Relaxed surfaces of PRhCo (F-43m)

Miller indices refer to the conventional cell with roughly a = 5.4 Å. A slab's termination, or an adsorbate's site, needn't be the most stable one. Unless it was free, the lattice is the bulk crystal's, which may come from another functional.

A (111) slab (5 Co, 5 P and 5 Rh atoms), relaxed in r2SCAN with the first 5 atoms held:
15
Lattice="3.7666 0 0 -1.8833 3.262 0 0 0 28.1795" pbc="T T F"
Co 1.883 1.087 11.783
Rh 0 2.175 13.321
P 1.883 1.087 14.09
Co 0 0 14.859
Rh 1.883 1.087 16.396
Rh 1.883 1.087 7.207
P 0 0 7.959
Co 0 2.175 8.713
Rh 0 0 10.255
P 0 2.175 11.019
P 0 0 17.158
Co 0 2.175 17.936
Rh 0 0 19.457
P 0 2.175 20.246
Co 1.883 1.087 20.863

A (110) slab (8 Co, 8 P and 8 Rh atoms), relaxed in r2SCAN:
24
Lattice="3.7666 0 0 0 5.3268 0 0 0 27.5232" pbc="T T F"
P 0 0.001 7.205
Rh 1.883 1.382 7.177
Co 1.883 4.062 7.289
Co 0 1.313 9.043
P 1.883 2.654 9.047
Rh 0 3.978 9.08
Rh 1.883 1.32 10.924
Co 1.883 3.984 10.938
P 0 5.316 10.943
Co 0 1.318 12.814
P 1.883 2.65 12.819
Rh 0 3.982 12.823
Rh 1.883 1.319 14.7
Co 1.883 3.982 14.71
P 0 5.313 14.705
Co 0 1.32 16.585
P 1.883 2.653 16.58
Rh 0 3.984 16.599
Rh 1.883 1.314 18.443
Co 1.883 3.977 18.481
P 0 5.318 18.476
Co 0 1.399 20.234
P 1.883 2.665 20.318
Rh 0 4.045 20.346

A (210) slab (20 Co, 20 P and 20 Rh atoms), relaxed in r2SCAN:
60
Lattice="5.3268 0 0 0 11.9111 0 0 0 26.2511" pbc="T T F"
Rh 2.1 11.577 7.756
P 5.214 3.511 7.885
P 2.581 9.382 7.865
Co 4.848 5.643 8.044
Rh 3.871 1.694 8.357
Rh 1.241 7.589 8.387
Co 1.218 1.923 8.519
Co 3.92 7.817 8.507
P 0.119 0.049 8.858
P 2.828 5.962 8.874
Rh 1.358 4.309 9.494
Rh 4.034 10.241 9.453
Co 4.005 4.104 9.643
Co 1.369 10.053 9.614
P 2.67 2.419 10.158
P 0.028 8.387 10.151
Rh 1.424 0.545 10.721
Co 4.086 0.605 10.734
Rh 4.117 6.5 10.736
Co 1.444 6.561 10.76
P 2.752 10.691 11.345
P 0.085 4.728 11.385
Co 1.39 2.978 11.89
Co 4.062 8.933 11.88
Rh 4.043 2.946 11.978
Rh 1.394 8.908 11.971
P 0.084 1.173 12.491
P 2.755 7.129 12.502
Rh 1.421 5.362 13.137
Co 4.083 5.359 13.135
Co 1.419 11.317 13.116
Rh 4.085 11.314 13.114
P 0.092 9.547 13.749
P 2.747 3.592 13.76
Rh 1.379 1.819 14.273
Rh 4.057 7.768 14.28
Co 4.054 1.787 14.361
Co 1.399 7.742 14.371
P 2.748 0.036 14.866
P 0.089 5.984 14.906
Co 1.422 4.159 15.517
Rh 4.087 4.22 15.53
Co 4.108 10.114 15.491
Rh 1.453 10.176 15.515
P 0.006 2.346 16.093
P 2.691 8.289 16.1
Co 1.341 0.66 16.608
Co 4.033 6.623 16.637
Rh 4.021 0.456 16.757
Rh 1.371 6.435 16.798
P 2.782 4.715 17.393
P 0.165 10.713 17.377
Co 3.882 2.841 17.732
Co 1.256 8.858 17.744
Rh 1.207 3.07 17.894
Rh 3.905 9.086 17.864
Co 2.184 11.032 18.207
P 2.551 1.253 18.366
P 5.244 7.293 18.386
Rh 4.764 5.099 18.496

A (100) slab (12 Co, 12 P and 12 Rh atoms), relaxed in r2SCAN:
36
Lattice="5.3268 0 0 0 5.3268 0 0 0 30.3204" pbc="T T F"
P 0 0 7.482
Rh 1.449 1.449 8.491
Rh 3.878 3.878 8.491
Co 4.056 1.271 8.617
Co 1.271 4.056 8.617
P 2.663 0 9.826
P 0 2.663 9.826
Co 1.324 1.324 11.146
Co 4.003 4.003 11.146
Rh 3.99 1.336 11.197
Rh 1.336 3.99 11.197
P 0 0 12.498
P 2.663 2.663 12.51
Rh 1.33 1.33 13.821
Co 3.993 1.333 13.846
Co 1.333 3.993 13.846
Rh 3.997 3.997 13.821
P 2.663 0 15.16
P 0 2.663 15.16
Co 1.33 1.33 16.475
Rh 3.993 1.334 16.5
Rh 1.334 3.993 16.5
Co 3.997 3.997 16.475
P 0 0 17.81
P 2.663 2.663 17.823
Rh 1.327 1.327 19.123
Rh 4 4 19.123
Co 3.987 1.34 19.174
Co 1.34 3.987 19.174
P 2.663 0 20.494
P 0 2.663 20.494
Co 1.392 1.392 21.703
Co 3.935 3.935 21.703
Rh 4.112 1.214 21.829
Rh 1.214 4.112 21.829
P 2.663 2.663 22.839

A (331) slab (10 Co, 10 P and 10 Rh atoms), relaxed in r2SCAN with the first 12 atoms held:
30
Lattice="3.7666 0 0 1.8833 8.2092 0 0 0 25.9495" pbc="T T F"
Rh 1.883 2.16 10.836
P 3.767 0.864 11.142
Co 3.767 7.777 11.447
Rh 3.767 5.185 12.058
P 1.883 3.889 12.364
Co 3.767 2.592 12.669
Rh 0 0 13.28
P 3.767 6.913 13.586
Co 1.883 5.617 13.891
Rh 1.883 3.024 14.502
P 3.767 1.728 14.808
Co 1.883 0.432 15.113
Rh 1.883 1.33 7.205
P 3.767 0.029 7.532
Co 3.767 7.007 7.884
Rh 3.767 4.336 8.372
P 1.883 3.026 8.711
Co 3.767 1.735 9.006
Rh 1.883 7.334 9.651
P 3.767 6.031 9.905
Co 1.883 4.741 10.207
Rh 3.767 6.057 15.722
P 1.883 4.762 16.016
Co 3.767 3.465 16.337
Rh 3.767 0.854 16.925
P 3.767 7.784 17.281
Co 1.883 6.503 17.465
Rh 1.883 3.989 18.136
P 3.767 2.615 18.418
Co 1.883 1.405 18.6
